Relaxed structures from a DFT study of gaseous AsBr; name: arsenic monobromide

They can include metastable forms and fragments. An ion may have rearranged or come apart. Learned potentials proposed many of the starting structures.

The neutral form of AsBr (1 As and 1 Br atoms, triplet), relaxed in ωB97X-D3(BJ):
2
pbc="F F F"
As -0.721 0.262 0.846
Br 0.721 -0.262 -0.846

The cation of AsBr (1 As and 1 Br atoms, charge +1, doublet), relaxed in ωB97X-D3(BJ):
2
pbc="F F F"
As -0.657 0.263 0.819
Br 0.657 -0.263 -0.819

The anion of AsBr (1 As and 1 Br atoms, charge -1, doublet), relaxed in ωB97X-D3(BJ):
2
pbc="F F F"
As -0.78 0.301 0.878
Br 0.78 -0.301 -0.878
